Relaxed surfaces of ZrPdSb (F-43m)

Miller indices refer to the conventional cell with roughly a = 6.4 Å. A slab's termination, or an adsorbate's site, needn't be the most stable one. Unless it was free, the lattice is the bulk crystal's, which may come from another functional.

A (100) slab with Sb2 beyond the crystal's formula (Pd8Sb10Zr8), relaxed in r2SCAN:
26
Lattice="6.3834 0 0 0 6.3834 0 0 0 27.7669" pbc="T T F"
Sb 0 0 7.571
Zr 3.192 0 7.645
Sb 3.192 3.192 7.571
Pd 4.755 1.563 9.233
Pd 1.629 4.82 9.233
Sb 0 3.192 10.63
Zr 0 0 10.663
Sb 3.192 0 10.746
Zr 3.192 3.192 10.663
Pd 1.584 1.607 12.277
Pd 4.799 4.776 12.277
Sb 0 0 13.883
Zr 3.192 0 13.883
Zr 0 3.192 13.883
Sb 3.192 3.192 13.883
Pd 4.799 1.607 15.49
Pd 1.584 4.776 15.49
Sb 3.192 0 17.02
Zr 0 0 17.104
Sb 0 3.192 17.137
Zr 3.192 3.192 17.104
Pd 1.629 1.563 18.534
Pd 4.755 4.82 18.534
Zr 3.192 0 20.122
Sb 0 0 20.196
Sb 3.192 3.192 20.196

A (100) slab with Pd2Sb4 beyond the crystal's formula (Pd8Sb10Zr6), relaxed in r2SCAN:
24
Lattice="6.3834 0 0 0 6.3834 0 0 0 30.9586" pbc="T T F"
Sb 1.731 4.506 8.981
Sb 6.297 2.859 10.696
Sb 3.371 6.319 10.703
Zr 3.286 2.947 10.767
Pd 1.066 5.162 11.531
Pd 1.62 1.493 12.375
Pd 4.731 4.611 12.376
Zr 0.013 3.067 13.834
Sb 3.198 3.029 13.919
Zr 3.166 6.22 13.853
Sb 6.37 6.242 13.87
Pd 4.788 1.478 15.479
Pd 1.596 4.627 15.479
Sb 6.378 3.029 17.039
Zr 3.179 3.067 17.125
Zr 0.025 6.22 17.106
Sb 3.206 6.242 17.089
Pd 1.572 1.493 18.584
Pd 4.844 4.611 18.583
Pd 2.126 5.162 19.428
Zr 6.289 2.947 20.191
Sb 3.278 2.859 20.263
Sb 6.204 6.319 20.256
Sb 1.461 4.506 21.978

A (100) slab with Pd2Sb2 beyond the crystal's formula (Pd10Sb10Zr8), relaxed in r2SCAN:
28
Lattice="6.3834 0 0 0 6.3834 0 0 0 30.9586" pbc="T T F"
Pd 1.669 4.73 8.29
Sb 3.354 0.138 9.16
Sb 6.261 3.045 9.16
Zr 3.293 3.107 9.205
Pd 1.62 1.639 10.821
Pd 4.761 4.78 10.82
Sb 0.006 0.01 12.229
Zr 3.201 0.025 12.264
Sb 3.188 3.211 12.33
Zr 6.375 3.2 12.264
Pd 4.8 1.6 13.875
Pd 1.586 4.813 13.866
Zr 0 0.012 15.479
Sb 3.192 0.014 15.479
Sb 0 3.21 15.479
Zr 3.192 3.209 15.479
Pd 1.584 1.6 17.084
Pd 4.797 4.813 17.093
Sb 3.195 3.211 18.629
Zr 3.182 0.025 18.694
Sb 6.377 0.01 18.73
Zr 0.009 3.2 18.695
Pd 4.763 1.639 20.138
Pd 1.623 4.78 20.138
Sb 3.03 0.138 21.799
Sb 0.122 3.045 21.798
Zr 3.09 3.107 21.754
Pd 4.714 4.73 22.668

A (100) slab with Pd2Sb4 beyond the crystal's formula (Pd8Sb10Zr6), relaxed in r2SCAN:
24
Lattice="6.3834 0 0 0 6.3834 0 0 0 27.7669" pbc="T T F"
Sb 3.766 3.767 7.827
Sb 5.809 5.808 7.827
Pd 4.788 1.596 9.216
Pd 1.596 4.788 9.214
Sb 3.154 0.035 10.644
Sb 0.038 3.157 10.644
Zr 3.219 3.217 10.688
Zr 6.356 6.358 10.688
Pd 1.596 1.596 12.349
Pd 4.788 4.788 12.334
Sb 0.005 0 13.883
Zr 3.204 0 13.883
Sb 3.186 3.192 13.883
Zr 6.371 3.192 13.883
Pd 4.788 1.596 15.432
Pd 1.596 4.788 15.418
Zr 6.356 0.026 17.079
Sb 0.038 3.227 17.123
Zr 3.219 3.166 17.079
Sb 3.154 6.348 17.123
Pd 1.596 1.596 18.552
Pd 4.788 4.788 18.551
Sb 5.809 0.575 19.939
Sb 3.766 2.617 19.939

A (100) slab with Sb2Zr2 beyond the crystal's formula (Pd8Sb10Zr10), relaxed in r2SCAN:
28
Lattice="6.3834 0 0 0 6.3834 0 0 0 27.7669" pbc="T T F"
Sb 3.364 0.159 7.36
Sb 6.211 3.033 7.36
Zr 2.72 3.668 7.794
Zr 0.471 5.907 7.794
Pd 1.596 1.596 9.11
Pd 4.788 4.788 9.148
Zr 0.102 3.27 10.587
Zr 3.09 6.305 10.587
Sb 3.179 3.207 10.755
Sb 0.012 6.368 10.755
Pd 4.788 1.596 12.192
Pd 1.596 4.788 12.436
Zr 0 0.037 13.883
Sb 3.192 0.061 13.883
Sb 0 3.131 13.883
Zr 3.192 3.155 13.883
Pd 4.788 4.788 15.33
Pd 1.596 1.596 15.575
Sb 3.204 3.207 17.012
Sb 6.371 6.368 17.012
Zr 6.282 3.27 17.18
Zr 3.294 6.305 17.18
Pd 1.596 4.788 18.619
Pd 4.788 1.596 18.657
Zr 3.663 3.668 19.973
Zr 5.912 5.907 19.973
Sb 3.019 0.159 20.407
Sb 0.172 3.033 20.407

A (100) slab with Sb4Zr4 beyond the crystal's formula (Pd6Sb10Zr10), relaxed in r2SCAN:
26
Lattice="6.3834 0 0 0 6.3834 0 0 0 27.7669" pbc="T T F"
Sb 3.145 0.039 7.531
Sb 0.047 3.153 7.531
Zr 3.596 3.589 8.14
Zr 5.979 5.986 8.14
Pd 1.596 1.596 9.165
Zr 6.001 3.578 10.421
Zr 3.574 5.997 10.421
Sb 0.131 0.148 10.851
Sb 3.06 3.044 10.851
Pd 1.596 4.788 12.339
Pd 4.788 1.596 12.394
Sb 0 3.215 13.883
Zr 3.192 3.219 13.883
Zr 0 6.356 13.883
Sb 3.192 6.36 13.883
Pd 1.596 1.596 15.373
Pd 4.788 4.788 15.428
Sb 6.252 0.148 16.916
Sb 3.323 3.044 16.916
Zr 0.383 3.578 17.345
Zr 2.809 5.997 17.345
Pd 4.788 1.596 18.602
Zr 2.787 3.589 19.627
Zr 0.405 5.986 19.627
Sb 3.238 0.039 20.236
Sb 6.337 3.153 20.236
